Relaxed surfaces of Ti4BN2 (Cmcm)

Miller indices refer to the conventional cell with roughly a = 3.0 Å, b = 33.8 Å, c = 3.0 Å. A slab's termination, or an adsorbate's site, needn't be the most stable one. Unless it was free, the lattice is the bulk crystal's, which may come from another functional.

A (111) slab (10 B, 20 N and 40 Ti atoms), relaxed in r2SCAN:
70
Lattice="4.2992 0 0 1.0987 16.7812 0 0 0 24.2876" pbc="T T F"
B 0.63 0.733 7.318
Ti 2.798 1.389 7.302
N 2.726 3.389 7.443
Ti 0.584 3.301 7.701
Ti 2.686 5.363 7.847
N 2.659 7.398 7.776
N 4.807 9.527 7.908
Ti 0.512 7.494 7.981
Ti 2.66 9.409 8.102
N 4.854 13.548 8.062
Ti 4.823 11.541 8.221
Ti 4.948 15.588 8.2
B 2.771 16.392 8.216
Ti 2.71 13.558 8.358
B 2.716 0.469 9.417
Ti 0.56 1.178 9.507
Ti 2.689 3.11 9.691
N 0.538 3.188 9.722
Ti 0.508 5.202 9.845
N 0.498 7.271 9.995
Ti 2.646 7.326 9.98
Ti 4.794 9.316 10.105
N 2.645 9.371 10.128
Ti 2.652 11.44 10.239
Ti 4.821 13.553 10.334
N 2.672 13.454 10.367
Ti 2.684 15.489 10.387
B 4.843 16.174 10.451
B 0.488 0.328 11.632
Ti 2.637 1.034 11.683
Ti 0.485 2.951 11.821
N 2.636 3.053 11.828
Ti 2.633 5.052 11.949
N 2.629 7.117 12.076
Ti 0.479 7.203 12.082
Ti 2.626 9.165 12.206
N 4.775 9.252 12.212
Ti 4.771 11.316 12.339
N 4.768 13.316 12.46
Ti 2.62 13.417 12.467
Ti 4.767 15.335 12.604
B 2.617 16.04 12.655
B 2.561 0.194 13.837
Ti 0.421 0.879 13.901
N 0.432 2.914 13.92
Ti 2.583 2.815 13.953
Ti 0.453 4.929 14.048
N 0.46 6.998 14.16
Ti 2.61 7.052 14.182
Ti 4.758 9.042 14.307
N 2.607 9.098 14.292
Ti 2.597 11.166 14.443
N 2.567 13.18 14.566
Ti 4.715 13.258 14.597
Ti 2.545 15.19 14.781
B 4.688 15.899 14.87
Ti 0.395 2.811 15.929
Ti 2.456 0.78 16.088
Ti 2.581 4.828 16.067
B 1.433 16.758 16.071
N 2.55 2.82 16.226
Ti 4.744 6.96 16.185
Ti 2.592 8.875 16.306
N 2.597 6.841 16.38
Ti 4.718 11.006 16.441
N 4.745 8.97 16.511
Ti 2.521 13.068 16.587
N 4.678 12.979 16.844
Ti 4.606 14.979 16.986
B 2.474 15.635 16.97

A (010) slab (2 B, 4 N and 8 Ti atoms), relaxed in r2SCAN with the first 6 atoms held:
14
Lattice="3.006 0 0 0 3.0736 0 0 0 29.3956" pbc="T T F"
Ti 0.751 1.537 11.526
N 0.751 1.537 13.529
Ti 2.254 0 13.605
Ti 0.751 1.537 15.556
B 2.254 0 16.291
B 0.751 0 17.281
N 2.254 0 7.371
Ti 0.751 1.537 7.505
N 0.751 1.537 9.442
Ti 2.254 0 9.489
Ti 2.254 1.537 18.023
Ti 0.751 0 19.986
N 2.254 1.537 20.046
Ti 2.254 1.537 21.966

A (131) slab (10 B, 20 N and 40 Ti atoms), relaxed in r2SCAN with the first 25 atoms held:
70
Lattice="4.2992 0 0 -1.0031 17.0542 0 0 0 24.864" pbc="T T F"
N 0.669 14.364 10.628
Ti 2.819 14.438 10.643
Ti 2.771 3.834 10.79
N 0.621 3.909 10.804
Ti 0.669 16.355 11.012
B 3.822 0.022 11.15
Ti 0.621 5.876 11.183
N 0.621 7.89 11.571
Ti 2.771 7.971 11.586
Ti 0.621 9.895 11.957
N 2.771 9.977 11.972
B 0.573 0.791 12.393
Ti 2.771 11.991 12.36
Ti 2.723 1.512 12.531
N 2.771 13.958 12.739
Ti 0.621 14.032 12.753
Ti 0.573 3.428 12.9
N 2.723 3.502 12.915
Ti 2.771 15.948 13.122
Ti 2.723 5.47 13.293
B 0.621 16.67 13.261
N 2.723 7.484 13.681
Ti 0.573 7.565 13.697
Ti 2.723 9.489 14.067
N 0.573 9.57 14.083
N 0.634 8.856 7.391
Ti 2.788 8.917 7.535
N 2.789 10.836 7.764
Ti 0.641 10.734 7.958
B 0.719 1.715 8.178
Ti 2.885 2.345 8.233
Ti 2.812 12.789 8.307
N 2.844 14.79 8.398
N 2.82 4.316 8.583
Ti 0.703 14.767 8.682
Ti 0.675 4.199 8.818
Ti 2.933 16.771 8.823
B 1.754 0.478 8.948
Ti 2.794 6.183 9.25
Ti 0.632 8.326 9.425
N 2.782 8.255 9.45
N 0.634 10.336 9.922
Ti 2.783 10.306 9.895
B 2.797 1.19 10.232
Ti 0.645 12.388 10.282
Ti 0.643 1.908 10.401
B 2.658 0.375 14.546
Ti 0.583 11.591 14.451
Ti 0.514 1.064 14.694
N 0.562 13.575 14.809
Ti 2.71 13.637 14.845
Ti 2.673 3.011 14.999
N 0.523 3.102 14.977
Ti 0.541 15.54 15.259
B 2.687 16.235 15.432
Ti 0.54 5.111 15.55
Ti 2.708 7.225 15.707
N 0.562 7.131 15.828
Ti 0.56 9.118 16.044
N 2.714 9.178 16.253
Ti 2.698 11.203 16.42
B -0.572 16.933 16.731
Ti 2.55 0.638 16.841
Ti 0.511 13.221 16.805
Ti 0.484 2.654 16.934
N 2.668 13.104 17.049
N 2.641 2.627 17.224
Ti 2.656 4.506 17.403
Ti 2.599 15.064 17.426
B 0.466 15.696 17.485

A (010) slab (2 B, 4 N and 8 Ti atoms), relaxed in r2SCAN:
14
Lattice="3.006 0 0 0 3.0736 0 0 0 29.4874" pbc="T T F"
N 0.751 1.537 7.381
Ti 2.254 0 7.568
Ti 0.751 1.537 9.482
N 0.751 1.537 11.474
Ti 2.254 0 11.576
Ti 0.751 1.537 13.514
B 2.254 0 14.248
B 0.751 0 15.239
Ti 2.254 1.537 15.973
Ti 0.751 0 17.912
N 2.254 1.537 18.013
Ti 2.254 1.537 20.005
Ti 0.751 0 21.919
N 2.254 1.537 22.107

A (151) slab (12 B, 24 N and 48 Ti atoms), relaxed in r2SCAN:
84
Lattice="4.2992 0 0 1.1944 17.5875 0 0 0 27.1222" pbc="T T F"
Ti 4.927 12.869 7.474
N 4.953 14.717 7.873
B 0.641 1.114 8.087
Ti 2.809 1.73 8.218
N 4.834 8.24 8.203
Ti 2.812 14.661 8.152
Ti 2.694 8.254 8.354
Ti 5.053 16.648 8.482
B 2.875 17.385 8.687
N 2.739 3.619 8.849
N 2.693 10.102 8.835
Ti 4.845 10.048 8.952
Ti 0.599 3.481 9.078
Ti 2.732 12.091 9.275
Ti 2.709 5.382 9.734
Ti 4.917 14.09 10.039
B 2.722 0.339 10.059
N 2.767 13.995 10.053
N 2.682 7.433 10.179
Ti 0.533 7.483 10.172
Ti 0.571 1.004 10.321
Ti 2.789 15.973 10.572
B 4.947 16.635 10.791
Ti 2.682 9.421 10.875
N 4.831 9.447 10.867
Ti 2.7 2.825 10.971
N 0.551 2.899 11.012
Ti 4.845 11.43 11.512
Ti 0.521 4.839 11.599
N 4.859 13.346 12.054
Ti 2.711 13.429 12.063
N 0.514 6.799 12.237
Ti 2.661 6.882 12.231
B 1.689 17.248 12.158
Ti 2.646 0.342 12.382
Ti 4.872 15.284 12.665
Ti 4.809 8.744 12.846
N 2.66 8.81 12.899
B 2.726 15.966 12.888
Ti 0.493 2.18 12.981
N 2.644 2.256 13.031
Ti 2.656 10.785 13.51
Ti 2.647 4.177 13.612
N 2.658 12.705 14.091
Ti 4.809 12.782 14.141
N 2.642 6.152 14.223
B 3.771 16.582 14.234
Ti 0.493 6.218 14.276
Ti 1.625 17.265 14.457
Ti 2.657 14.619 14.74
Ti 2.641 8.079 14.891
N 4.789 8.162 14.885
B 4.807 15.301 14.964
Ti 2.591 1.532 15.06
N 0.443 1.616 15.068
Ti 4.781 10.122 15.523
Ti 0.457 3.531 15.61
N 4.752 12.062 16.11
Ti 2.62 5.541 16.247
Ti 2.602 12.136 16.151
N 0.471 5.515 16.255
B 1.549 15.914 16.331
Ti 3.708 16.576 16.55
Ti 4.731 13.958 16.801
N 2.62 7.528 16.944
Ti 4.769 7.479 16.95
Ti 0.385 0.872 17.084
N 2.535 0.967 17.07
B 2.58 14.623 17.063
Ti 2.594 9.579 17.388
Ti 2.57 2.87 17.847
Ti 4.703 11.48 18.044
Ti 0.457 4.913 18.17
N 2.609 4.86 18.287
N 2.563 11.342 18.273
B 3.622 15.164 18.435
Ti 1.444 15.901 18.64
Ti 2.609 6.707 18.768
N 0.468 6.722 18.92
Ti 2.493 13.231 18.905
Ti 2.491 0.301 18.97
B 4.662 13.848 19.035
N 0.349 0.244 19.249
Ti 0.375 2.093 19.648

A (171) slab (12 B, 24 N and 48 Ti atoms), relaxed in r2SCAN with the first 36 atoms held:
84
Lattice="4.2992 0 0 -0.9074 18.3584 0 0 0 27.832" pbc="T T F"
N 2.723 7.33 11.52
Ti 0.573 7.405 11.554
Ti 2.675 2.681 11.789
N 0.525 2.75 11.82
N 2.771 13.847 12.092
Ti 0.621 13.916 12.123
Ti 2.723 9.192 12.357
N 0.573 9.268 12.391
Ti 0.525 4.578 12.64
B -0.43 17.709 12.648
Ti 2.627 0.021 12.949
Ti 2.771 15.696 12.922
Ti 0.573 11.139 13.231
B 0.621 16.366 13.223
N 0.525 6.449 13.481
Ti 2.675 6.525 13.515
Ti 0.478 1.801 13.749
N 2.627 1.87 13.78
N 0.573 12.966 14.052
Ti 2.723 13.035 14.083
Ti 0.525 8.312 14.317
N 2.675 8.387 14.351
Ti 2.627 3.697 14.601
B 1.672 16.829 14.609
Ti 0.573 14.815 14.883
Ti -0.478 17.499 14.91
Ti 2.675 10.258 15.192
B 2.723 15.486 15.184
N 2.627 5.569 15.441
Ti 0.478 5.644 15.475
Ti 2.579 0.92 15.709
N 0.43 0.989 15.74
N 2.675 12.086 16.012
Ti 0.525 12.155 16.043
Ti 2.627 7.431 16.278
N 0.478 7.507 16.312
Ti 2.833 13.856 7.619
N 2.855 15.679 8.099
Ti 0.712 15.594 8.341
B 0.629 1.27 8.753
Ti 2.797 1.87 8.943
Ti 2.942 17.542 8.921
B 0.763 18.259 9.211
Ti 0.654 13.05 9.343
N 0.57 8.32 9.624
N 2.729 3.689 9.764
Ti 2.733 8.322 9.766
Ti 0.587 3.522 9.966
N 0.669 14.784 10.202
Ti 2.82 14.863 10.211
N 2.728 10.112 10.439
Ti 0.583 10.048 10.522
B 2.712 0.291 10.634
Ti 2.713 5.351 10.839
Ti 0.68 16.656 10.921
Ti 0.558 0.924 10.967
Ti 2.76 12.037 11.108
B 2.837 17.283 11.22
Ti 0.444 2.826 16.489
B -0.541 15.924 16.612
Ti 2.646 13.919 16.867
Ti 1.616 16.564 16.911
Ti 0.488 9.484 16.989
B 0.493 14.56 17.198
Ti 2.61 4.637 17.333
N 0.461 4.709 17.351
Ti 0.384 0.017 17.658
N 2.534 0.12 17.65
Ti 2.615 11.318 17.869
N 0.473 11.149 18.067
Ti 0.462 6.511 18.174
N 2.613 6.583 18.206
B 1.534 14.945 18.621
Ti 2.566 1.909 18.672
Ti 0.405 12.972 18.881
Ti -0.647 15.655 18.905
B 2.574 13.57 19.076
Ti 0.45 3.887 19.213
N 2.6 3.839 19.34
Ti 1.587 17.589 19.461
N -0.553 17.5 19.736
Ti 2.605 5.664 19.897
N 0.459 5.714 20.06
Ti 0.376 0.926 20.363

A (191) slab (12 B, 24 N and 48 Ti atoms), relaxed in r2SCAN with the first 41 atoms held:
84
Lattice="4.2992 0 0 1.29 19.3385 0 0 0 28.5627" pbc="T T F"
B 5.016 18.104 11.594
Ti 2.723 5.361 11.68
Ti 4.92 9.98 11.866
N 2.771 10.052 11.907
N 4.968 14.638 12.074
Ti 2.819 14.703 12.112
Ti 2.675 2.486 12.502
N 0.525 2.551 12.539
N 2.723 7.137 12.706
Ti 0.573 7.209 12.747
Ti 2.771 11.828 12.933
B 1.768 18.424 13.019
Ti 4.968 16.393 13.088
Ti 3.917 19.06 13.387
Ti 0.525 4.286 13.541
B 2.819 17.029 13.455
Ti 2.723 8.906 13.727
N 4.872 8.977 13.768
N 2.771 13.563 13.935
Ti 4.92 13.629 13.973
Ti 0.478 1.411 14.363
N 2.627 1.477 14.4
N 0.525 6.062 14.567
Ti 2.675 6.134 14.608
Ti 4.872 10.753 14.794
Ti 2.771 15.318 14.949
B 3.869 17.349 14.88
Ti 1.72 17.985 15.248
B 4.92 15.955 15.316
Ti 2.627 3.212 15.402
Ti 0.525 7.831 15.588
N 2.675 7.902 15.63
N 4.872 12.488 15.796
Ti 2.723 12.554 15.834
Ti 2.579 0.336 16.224
N 0.43 0.402 16.261
N 2.627 4.988 16.428
Ti 0.478 5.059 16.469
Ti 2.675 9.679 16.655
B 1.672 16.274 16.742
Ti 4.872 14.244 16.81
Ti 5.034 14.971 7.721
N 5.045 16.799 8.304
Ti 2.903 16.698 8.531
B 0.623 1.368 9.339
Ti 2.86 14.068 9.316
Ti 5.133 18.6 9.302
Ti 2.794 1.951 9.592
B 2.954 19.303 9.664
N 2.867 15.747 10.305
Ti 5.016 15.848 10.32
N 2.73 3.695 10.575
Ti 0.589 3.495 10.764
N 0.587 8.33 10.879
Ti 2.767 8.317 11.041
Ti 4.976 13.011 11.037
B 2.709 0.205 11.115
Ti 2.868 17.538 11.2
Ti 0.551 0.809 11.508
Ti 3.825 16.864 17.139
Ti 0.447 2.157 17.204
B 2.708 14.843 17.212
Ti 2.634 6.714 17.451
N 0.492 6.822 17.456
Ti 4.815 11.55 17.569
N 2.674 11.347 17.754
Ti 1.683 18.585 18.062
N 3.832 18.694 18.073
N 0.467 3.95 18.238
Ti 2.615 3.87 18.206
Ti 2.615 13.091 18.732
B 3.748 15.078 18.661
B 4.785 13.667 18.978
Ti 1.565 15.76 19.018
Ti 0.473 5.686 19.19
Ti 2.573 1.046 19.264
N 2.622 5.801 19.273
Ti 3.796 17.628 19.78
Ti 0.457 2.983 20.022
N 1.656 17.51 20.041
N 2.608 2.898 20.147
Ti 1.675 19.223 20.84
Ti 2.612 4.679 20.851
N 0.467 4.71 21.029

A (1 11 1) slab (12 B, 24 N and 48 Ti atoms), relaxed in r2SCAN with the first 48 atoms held:
84
Lattice="4.2992 0 0 -0.8118 20.4979 0 0 0 29.3193" pbc="T T F"
B 2.914 19.164 11.853
Ti 0.525 0.695 11.97
N 0.621 8.142 11.965
Ti 2.771 8.209 12.013
N 2.866 15.669 12.017
Ti 0.717 15.73 12.06
Ti 2.723 5.227 12.538
Ti 0.669 12.793 12.617
Ti 2.675 2.289 13.095
N 0.525 2.351 13.139
Ti 0.621 9.81 13.143
N 2.771 9.878 13.19
Ti 2.866 17.325 13.186
B -0.334 19.353 13.302
B 0.717 17.925 13.609
N 2.723 6.903 13.721
Ti 1.815 19.953 13.726
Ti 0.573 6.97 13.769
N 0.669 14.429 13.773
Ti 2.819 14.491 13.816
Ti 0.525 3.988 14.294
Ti 2.771 11.553 14.373
Ti 0.478 1.05 14.851
N 2.627 1.111 14.895
N 0.573 8.638 14.946
Ti 2.723 8.571 14.898
Ti 0.669 16.086 14.942
B 1.768 18.114 15.058
B 2.819 16.686 15.365
N 0.525 5.663 15.477
Ti 2.675 5.731 15.524
N 2.771 13.19 15.528
Ti -0.382 18.714 15.481
Ti 0.621 13.252 15.572
Ti 2.627 2.748 16.05
Ti 0.573 10.314 16.129
Ti 1.768 20.308 16.607
Ti 0.525 7.332 16.654
N 2.675 7.399 16.702
Ti 2.771 14.846 16.697
N -0.382 20.37 16.65
B -0.43 16.875 16.814
B 0.621 15.446 17.121
N 2.627 4.424 17.233
Ti 1.72 17.475 17.237
Ti 0.478 4.492 17.28
N 0.573 11.951 17.284
Ti 2.723 12.013 17.328
Ti 2.929 16.4 7.7
N 2.938 18.156 8.459
Ti 0.796 18.025 8.674
Ti 0.755 15.325 9.235
Ti 3.021 19.857 9.619
B 0.611 1.453 9.853
B 1.65 0.029 10.048
Ti 2.784 2.012 10.151
N 0.761 16.924 10.355
Ti 2.911 17.017 10.375
Ti 2.866 14.119 10.869
N 2.724 3.657 11.289
Ti 0.761 18.629 11.41
B 2.695 0.138 11.51
Ti 0.582 3.439 11.455
Ti 0.447 1.541 17.76
Ti 2.643 6.088 18.348
Ti -0.419 19.077 18.342
N 0.496 6.241 18.42
N 1.731 19.189 18.365
Ti 0.516 13.56 18.488
B 1.65 15.535 18.608
B 2.69 14.089 18.808
Ti 2.617 3.195 18.917
N 0.468 3.248 18.95
Ti -0.532 16.171 19.027
Ti 2.574 0.271 19.705
Ti 0.476 4.906 20.032
Ti 1.697 17.965 19.955
N 2.626 5.013 20.123
N -0.443 17.825 20.206
Ti 0.459 2.139 20.644
N 2.609 2.046 20.751
Ti -0.425 19.462 21.159
Ti 2.615 3.766 21.607
N 0.47 3.783 21.786

A (241) slab (16 B, 32 N and 64 Ti atoms), relaxed in r2SCAN:
112
Lattice="6.7521 0 0 -1.9769 16.9689 0 0 0 25.7822" pbc="T T F"
Ti 4.029 14.538 7.28
N 4.211 12.679 7.689
B -0.802 15.382 7.842
Ti 2.209 8.501 7.961
N 2.206 6.531 8.131
Ti 0.114 2.5 8.217
Ti 4.023 10.786 8.178
B 4.678 16.479 8.277
N 4.127 8.716 8.371
Ti 2.003 4.598 8.526
N 2.042 2.513 8.568
Ti -0.753 12.913 8.569
Ti 1.228 14.898 8.597
Ti 1.863 0.447 8.851
Ti 4.055 6.72 8.914
N 1.265 12.942 9
B 3.258 15.771 9.002
Ti -0.763 8.76 9.202
Ti 1.359 10.981 9.345
N -0.7 6.748 9.407
Ti 3.892 2.583 9.492
Ti 3.269 13.141 9.638
B 1.94 16.824 9.633
Ti 6.089 4.745 9.702
N 1.312 8.926 9.685
N 5.967 2.703 9.951
Ti 1.28 6.899 10.019
Ti -1.421 15.148 10.015
Ti 6.004 0.679 10.21
Ti 3.364 8.959 10.449
N -1.397 13.166 10.44
B 0.632 15.965 10.533
Ti 1.301 2.708 10.736
N 3.374 6.939 10.799
Ti 5.367 11.183 10.777
B 1.285 0.104 11.069
Ti 3.326 4.91 11.111
N 5.404 9.141 11.1
Ti 0.676 13.372 11.069
Ti 2.685 15.392 11.319
N 3.345 2.909 11.399
Ti 5.428 7.11 11.454
Ti 3.341 0.889 11.644
Ti 0.699 9.173 11.698
N 2.689 13.403 11.715
B 4.721 16.205 11.922
Ti 5.405 2.931 12.023
Ti 2.694 11.423 12.028
N 0.685 7.158 12.072
Ti 0.671 5.116 12.369
N 2.707 9.381 12.384
Ti 4.724 13.613 12.392
B 5.378 0.334 12.461
N 0.673 3.134 12.719
Ti 2.705 7.354 12.733
Ti 0.024 15.616 12.746
Ti 0.676 1.132 13.036
Ti 4.747 9.394 13.049
N 0.026 13.615 13.064
B 2.074 16.414 13.321
Ti 2.727 3.135 13.39
N 4.745 7.367 13.398
Ti 0.029 11.632 13.413
N 0.014 9.591 13.71
Ti 4.757 5.325 13.755
Ti 2.046 13.817 13.76
B 2.731 0.543 13.86
N 4.763 3.346 14.067
Ti 0 7.575 14.084
Ti 4.111 15.859 14.139
Ti 2.024 9.638 14.328
N 4.107 13.839 14.383
Ti 4.767 1.356 14.463
Ti 0.023 3.377 14.713
N 2.047 7.608 14.682
Ti 4.125 11.838 14.671
B -0.586 16.644 14.714
Ti 2.085 5.565 15.005
N 4.078 9.809 14.983
Ti -0.601 14.04 15.046
B 0.068 0.783 15.249
N 2.096 3.583 15.342
Ti 4.087 7.789 15.333
Ti 1.448 16.069 15.572
Ti 2.121 1.6 15.767
Ti -0.581 9.849 15.763
N 1.484 14.045 15.831
Ti 4.183 3.608 16.144
N -0.613 7.822 16.097
Ti 1.363 12.003 16.08
B 3.535 16.893 16.149
Ti 3.56 14.166 16.29
Ti -0.66 5.767 16.437
N 1.399 10 16.375
Ti 1.463 7.988 16.58
B 4.194 0.977 16.78
N 6.186 3.807 16.782
Ti 3.397 10.028 16.868
Ti -1.164 16.301 16.931
Ti 6.224 1.85 17.185
Ti 1.453 3.835 17.213
N -1.342 14.235 17.214
Ti -1.303 12.15 17.257
N 3.325 8.032 17.411
B 2.773 0.269 17.505
Ti 3.428 5.963 17.604
Ti 0.586 14.249 17.566
N 5.245 10.217 17.651
Ti 5.242 8.247 17.822
B 1.502 1.366 17.94
N 3.241 4.069 18.094
Ti 3.423 2.21 18.503

A (281) slab (16 B, 32 N and 64 Ti atoms), relaxed in r2SCAN:
112
Lattice="6.7521 0 0 -0.5778 17.6185 0 0 0 25.1306" pbc="T T F"
Ti 4.14 15.548 7.37
Ti 5.539 2.923 7.558
Ti 0.785 4.83 7.568
Ti 5.07 9.222 7.666
B 6.065 16.444 7.806
N 0.776 2.943 7.939
N 4.308 13.771 8.045
N 4.949 7.374 8.113
N 0.156 9.422 8.125
B 4.797 17.606 8.074
Ti 0.585 0.979 8.496
Ti 4.79 5.429 8.579
Ti 1.347 16.082 8.624
Ti 4.032 11.949 8.699
Ti 2.66 3.184 8.815
Ti 2.024 9.673 8.839
Ti 0.105 7.555 8.912
Ti 6.106 14.108 8.883
B 3.376 17.015 8.898
N 4.716 3.426 9.253
N 4.154 9.939 9.305
N 1.376 14.214 9.316
B 2.639 0.519 9.365
N 2.115 7.743 9.417
Ti 4.727 1.439 9.805
Ti 2.06 5.753 9.905
Ti 3.385 14.491 9.92
Ti 0.032 3.532 10
Ti 4.094 7.962 9.951
Ti 6.176 10.089 10.034
Ti 1.496 12.373 10.017
Ti 5.447 16.544 9.989
B 0.753 17.43 10.379
N 2.077 3.833 10.635
N 1.445 10.362 10.646
B 0.011 0.991 10.737
N 6.164 8.143 10.707
N 5.464 14.647 10.695
Ti 2.069 1.862 11.185
Ti 4.136 3.968 11.221
Ti 2.806 16.984 11.245
Ti 6.144 6.162 11.309
Ti 1.454 8.396 11.328
Ti 3.511 10.464 11.254
Ti 5.481 12.728 11.287
Ti 0.793 14.952 11.294
B 5.419 0.267 11.71
N 6.159 4.249 11.899
N 3.479 8.54 11.94
N 5.507 10.77 11.911
N 2.814 15.079 11.946
B 4.102 1.432 12.075
Ti 6.152 2.32 12.514
Ti 2.793 13.158 12.53
Ti 1.461 4.368 12.556
Ti 3.503 6.586 12.6
Ti 5.509 8.834 12.576
Ti 0.787 10.91 12.555
Ti 4.835 15.376 12.575
Ti 0.144 17.424 12.617
B 2.772 0.694 13.056
N 3.482 4.665 13.185
N 0.79 8.974 13.22
N 2.817 11.204 13.191
N 0.137 15.495 13.232
B 1.455 1.858 13.421
Ti 5.503 4.792 13.836
Ti 0.815 7.016 13.844
Ti 4.843 11.348 13.803
Ti 0.152 13.582 13.822
Ti 4.805 0.263 13.946
Ti 3.49 2.76 13.886
Ti 2.785 9.28 13.876
Ti 2.161 15.776 13.909
B 0.111 1.135 14.394
N 0.832 5.097 14.436
N 0.132 11.601 14.423
N 4.851 9.382 14.485
N 4.219 15.911 14.495
B 5.543 2.314 14.751
Ti 0.849 3.2 15.141
Ti 4.8 7.371 15.114
Ti 0.121 9.655 15.097
Ti -0.488 16.212 15.131
Ti 2.911 5.253 15.211
Ti 2.202 11.782 15.18
Ti 4.236 13.991 15.226
Ti 2.147 0.686 15.326
N 4.182 12.001 15.714
B 4.235 1.607 15.765
N 4.92 5.53 15.815
N 2.142 9.805 15.825
N 1.581 16.318 15.877
B 2.921 2.729 16.233
Ti 0.19 5.636 16.247
Ti 6.191 12.189 16.218
Ti 4.272 10.071 16.292
Ti 3.636 16.56 16.316
Ti 2.264 7.795 16.432
Ti 4.95 3.662 16.507
Ti 6.288 1.147 16.634
Ti 1.506 14.315 16.551
N 6.14 10.322 17.006
N 1.347 12.37 17.018
B 1.499 2.138 17.056
N 1.988 5.973 17.086
N 5.52 16.801 17.191
B 0.231 3.3 17.325
Ti 1.226 10.522 17.465
Ti 5.512 14.914 17.562
Ti 0.757 16.821 17.572
Ti 2.157 4.196 17.76
